Relaxed surfaces of Au3AlGa5 (P3m1)

Miller indices refer to the conventional cell with roughly a = 4.3 Å, c = 10.5 Å. A slab's termination, or an adsorbate's site, needn't be the most stable one. Unless it was free, the lattice is the bulk crystal's, which may come from another functional.

A (0001) slab (1 Al, 3 Au and 5 Ga atoms), relaxed in r2SCAN with the first 3 atoms held:
9
Lattice="4.2945 0 0 -2.1473 3.7192 0 0 0 23.0042" pbc="T T F"
Al 0 0 10.643
Au 2.147 1.24 11.473
Ga 0 2.479 12.339
Ga 0 2.479 7.198
Au 0 0 8.028
Ga 2.147 1.24 8.854
Ga 2.147 1.24 14.144
Au 0 2.479 15.015
Ga 0 0 15.84

A (0001) slab (1 Al, 3 Au and 5 Ga atoms), relaxed in r2SCAN with the first 3 atoms held:
9
Lattice="4.2945 0 0 -2.1473 3.7192 0 0 0 22.9622" pbc="T T F"
Ga 0 2.479 10.623
Au 0 0 11.545
Ga 2.147 1.24 12.385
Ga 2.147 1.24 7.152
Au 0 2.479 7.957
Ga 0 0 8.849
Al 0 0 14.191
Au 2.147 1.24 15.008
Ga 0 2.479 15.735

A (10-11) slab (3 Al, 9 Au and 15 Ga atoms), relaxed in r2SCAN with the first 9 atoms held:
27
Lattice="4.2945 0 0 2.1473 11.1501 0 0 0 23.004" pbc="T T F"
Ga 4.295 2.443 10.616
Ga 2.147 6.207 10.633
Ga 4.295 9.91 10.628
Au 2.147 1.212 11.496
Au 4.295 4.934 11.498
Au 2.147 8.705 11.517
Al 4.295 0.016 12.388
Ga 2.147 3.697 12.375
Ga 4.295 7.422 12.378
Ga 0.003 0.005 7.173
Ga 2.15 3.71 7.185
Ga 4.292 7.457 7.172
Au 4.295 2.454 7.986
Au 2.142 6.191 7.956
Au 4.294 9.948 7.977
Al 2.146 1.247 8.841
Ga 4.289 4.947 8.813
Ga 2.146 8.666 8.827
Ga 2.149 1.247 14.148
Ga 4.297 4.953 14.198
Ga 2.149 8.64 14.184
Au 2.149 3.695 15.049
Au 2.147 11.133 15.006
Au 4.296 7.434 15.067
Al 4.293 9.92 15.639
Ga 2.146 6.175 15.845
Ga 4.293 2.436 15.877

A (10-12) slab (4 Al, 12 Au and 20 Ga atoms), relaxed in r2SCAN with the first 14 atoms held:
36
Lattice="4.2945 0 0 0 12.8771 0 0 0 26.3527" pbc="T T F"
Ga 0 0.683 11.137
Ga 2.147 7.143 11.152
Au 2.147 12.136 11.648
Ga 2.147 4.301 12.178
Al 0 10.743 12.181
Au 0 2.84 12.664
Ga 2.147 1.411 13.171
Ga 0 7.865 13.182
Au 2.147 6.464 13.709
Ga 0 4.995 14.188
Ga 2.147 11.412 14.173
Au 0 9.988 14.684
Ga 0 2.152 15.214
Al 2.147 8.595 15.217
Ga 0 12.014 7.321
Au 2.147 10.608 7.773
Ga 0 9.062 8.055
Ga 2.147 2.835 8.274
Au 0 1.39 8.635
Ga 0 6.513 8.894
Al 2.147 12.87 9.103
Au 2.147 5.117 9.534
Ga 0 3.647 10.072
Ga 2.147 9.929 10.227
Au 0 8.597 10.742
Au 2.147 0.716 15.643
Ga 0 12.231 16.109
Ga 2.147 5.62 16.268
Au 0 4.197 16.832
Ga 0 9.319 17.257
Ga 2.147 2.804 17.452
Au 2.147 7.857 17.703
Al 0 6.493 17.965
Ga 2.147 0.292 18.361
Au 0 11.651 18.591
Ga 2.147 10.158 19.01

A (20-21) slab (6 Al, 18 Au and 30 Ga atoms), relaxed in r2SCAN with the first 21 atoms held:
54
Lattice="4.2945 0 0 2.1473 21.3495 0 0 0 26.1233" pbc="T T F"
Ga 4.295 15.94 11.072
Au 2.147 9.741 11.234
Ga 4.295 3.415 11.374
Al 2.147 12.312 11.689
Au 4.295 6.018 11.834
Ga 4.295 21.134 11.991
Ga 4.295 8.617 12.294
Au 2.147 2.346 12.444
Ga 2.147 17.483 12.603
Ga 2.147 4.942 12.903
Au 2.147 20.092 13.065
Ga 4.295 13.766 13.205
Al 4.295 1.313 13.52
Au 4.295 16.369 13.665
Ga 2.147 10.136 13.822
Ga 4.295 18.967 14.125
Au 2.147 12.697 14.275
Ga 4.295 6.484 14.435
Ga 2.147 15.292 14.734
Au 4.295 9.093 14.896
Ga 2.147 2.767 15.036
Ga 2.145 4.159 7.756
Ga 4.288 8.221 7.808
Au 2.139 6.76 8.28
Ga 4.292 0.429 8.365
Ga 2.14 9.54 8.585
Au 4.292 2.99 8.758
Ga 4.293 18.127 8.971
Ga 4.287 5.569 9.191
Au 4.291 20.735 9.374
Ga 2.148 14.441 9.649
Al 2.144 1.959 9.809
Ga 4.292 10.814 9.864
Au 2.147 17.005 9.964
Ga 2.142 19.598 10.424
Au 4.296 13.28 10.585
Ga 2.147 7.161 10.842
Al 4.296 11.672 15.412
Au 2.147 5.349 15.533
Ga 2.151 20.475 15.683
Ga 2.148 7.866 15.95
Au 4.296 1.709 16.122
Ga 4.302 16.874 16.288
Ga 4.294 4.26 16.578
Au 4.299 19.45 16.789
Ga 2.155 13.223 16.852
Al 2.149 0.63 16.978
Au 2.154 15.798 17.357
Ga 4.306 9.602 17.454
Ga 2.152 18.373 17.793
Au 4.302 12.18 17.998
Au 2.159 8.746 18.379
Ga 4.301 14.735 18.39
Al 2.155 11.215 18.894
